Relaxed point defects in CoNi5 (P4/mmm)

Each is one defect in a periodic cell, named by the atoms that it adds and removes. Nearby atoms may have rearranged, and its site needn't be the most stable one. Unless it was free, the lattice is the bulk crystal's, which may come from another functional.

One interstitial H atom (Co10HNi50, net moment 55.1 μB), relaxed in r2SCAN with the lattice free:
61
Lattice="-7.362 -2.454 0 4.908 -2.454 -10.5431 19.6321 -9.816 -21.0862" pbc="T T T"
Ni 18.396 -13.498 -29.918
Ni 17.142 -12.248 -28.111
Ni 19.646 -12.245 -28.111
Ni 18.395 -11.033 -26.362
Ni 20.848 -11.041 -26.365
Ni 14.712 -12.271 -24.627
Ni 17.169 -9.817 -24.626
Ni 19.623 -9.815 -24.627
Ni 11.033 -11.043 -22.863
Ni 13.488 -11.044 -22.86
Ni 15.942 -11.045 -22.863
Ni 15.942 -8.59 -22.863
Co 9.804 -9.816 -21.102
Co 12.257 -9.816 -21.103
Co 14.716 -9.814 -21.103
Co 17.169 -9.817 -21.103
Co 19.622 -9.821 -21.103
Ni 11.023 -11.046 -19.346
Ni 8.58 -8.59 -19.338
Ni 11.032 -8.592 -19.342
Ni 13.486 -8.579 -19.346
Ni 15.939 -8.588 -19.342
Ni 9.8 -9.819 -17.568
Ni 7.36 -7.361 -17.568
Ni 9.809 -7.37 -17.568
Ni 12.261 -7.363 -17.568
Ni 14.712 -7.356 -17.568
Ni 6.129 -8.588 -15.822
Ni 8.58 -8.59 -15.826
Ni 11.031 -8.592 -15.822
Ni 8.581 -6.139 -15.822
Ni 11.035 -6.148 -15.818
Ni 4.902 -7.365 -14.085
Ni 7.355 -7.363 -14.084
Ni 9.806 -7.366 -14.084
Ni 7.353 -4.909 -14.083
Ni 9.805 -4.912 -14.085
Ni 1.218 -6.137 -12.319
Ni 3.672 -6.136 -12.322
Ni 6.126 -6.136 -12.319
Ni 8.58 -6.135 -12.32
Ni 6.125 -3.683 -12.32
Co -0.006 -4.91 -10.559
Co 2.447 -4.91 -10.559
Co 4.898 -4.912 -10.559
Co 7.353 -4.909 -10.56
Co 9.807 -4.907 -10.559
Ni 1.22 -6.134 -8.799
Ni 1.229 -3.68 -8.803
Ni 3.674 -3.684 -8.799
Ni 6.128 -3.693 -8.803
H -1.236 -3.682 -7.059
Ni 0.017 -4.932 -7.025
Ni 2.445 -2.455 -7.025
Ni 4.875 -2.482 -7.025
Ni -3.702 -3.683 -5.275
Ni 1.229 -3.681 -5.275
Ni -1.236 -3.682 -5.248
Ni -2.466 -2.453 -3.542
Ni -0.008 -2.452 -3.542
Ni -1.237 -1.228 -1.776
